Relaxed structures: P42/mnm CrO2(100) on R-3m Sb2Te3(0001)

5 cells of CrO2(100) on 4 of Sb2Te3(0001), with [010] along [1-210]; the film is strained by +1.8% and −2.8% in the plane and +0.6% along its normal. The learned potential PET-MAD placed the film on the substrate, for up to three pairs of terminations. DFT then relaxed up to 6 Å on each side of the interface, with the rest of the substrate held and the rest of the film rigid, and the same atoms of each slab alone.

The strained slab of P42/mnm CrO2(100) alone (30 Cr and 60 O atoms), relaxed in r2SCAN+rVV10:
90
Lattice="4.2821 0 0 0 14.8335 0 0 0 25.92" pbc="T T F"
O 1.484 0.31 6.561
O 1.484 3.277 6.561
O 1.484 6.244 6.561
O 1.484 9.21 6.561
O 1.484 12.177 6.561
Cr 2.032 1.793 7.461
Cr 2.032 4.76 7.461
Cr 2.032 7.726 7.461
Cr 2.032 10.693 7.461
Cr 2.032 13.66 7.461
O 3.122 0.308 8.182
O 3.122 3.275 8.182
O 3.122 6.241 8.182
O 3.122 9.208 8.182
O 3.122 12.175 8.182
O 0.915 1.789 8.821
O 0.915 4.756 8.821
O 0.915 7.723 8.821
O 0.915 10.69 8.821
O 0.915 13.656 8.821
Cr 4.259 0.305 9.656
Cr 4.259 3.272 9.656
Cr 4.259 6.238 9.656
Cr 4.259 9.205 9.656
Cr 4.259 12.172 9.656
O 3.392 1.79 10.464
O 3.392 4.756 10.464
O 3.392 7.723 10.464
O 3.392 10.69 10.464
O 3.392 13.656 10.464
O 1.249 0.307 11.021
O 1.249 3.274 11.021
O 1.249 6.241 11.021
O 1.249 9.207 11.021
O 1.25 12.174 11.021
Cr 2.11 1.79 11.868
Cr 2.11 4.756 11.868
Cr 2.11 7.723 11.868
Cr 2.11 10.69 11.868
Cr 2.11 13.656 11.868
O 2.966 0.307 12.727
O 2.966 3.274 12.727
O 2.966 6.24 12.727
O 2.966 9.207 12.727
O 2.966 12.174 12.727
O 0.825 1.79 13.193
O 0.825 4.757 13.193
O 0.825 7.723 13.193
O 0.825 10.69 13.193
O 0.825 13.657 13.193
Cr 4.262 0.307 14.068
Cr 4.262 3.274 14.068
Cr 4.262 6.24 14.068
Cr 4.262 9.207 14.068
Cr 4.262 12.174 14.068
O 3.417 1.79 14.942
O 3.417 4.757 14.942
O 3.417 7.723 14.942
O 3.417 10.69 14.942
O 3.417 13.657 14.942
O 1.276 0.307 15.409
O 1.276 3.274 15.409
O 1.276 6.24 15.409
O 1.276 9.207 15.409
O 1.276 12.174 15.409
Cr 2.121 1.79 16.283
Cr 2.121 4.757 16.283
Cr 2.121 7.723 16.283
Cr 2.121 10.69 16.283
Cr 2.121 13.657 16.283
O 2.966 0.307 17.158
O 2.966 3.274 17.158
O 2.966 6.24 17.158
O 2.966 9.207 17.158
O 2.966 12.174 17.158
O 0.825 1.79 17.624
O 0.825 4.757 17.624
O 0.825 7.723 17.624
O 0.825 10.69 17.624
O 0.825 13.657 17.624
Cr 4.262 0.307 18.499
Cr 4.262 3.274 18.499
Cr 4.262 6.24 18.499
Cr 4.262 9.207 18.499
Cr 4.262 12.174 18.499
O 3.417 1.79 19.373
O 3.417 4.757 19.373
O 3.417 7.723 19.373
O 3.417 10.69 19.373
O 3.417 13.657 19.373
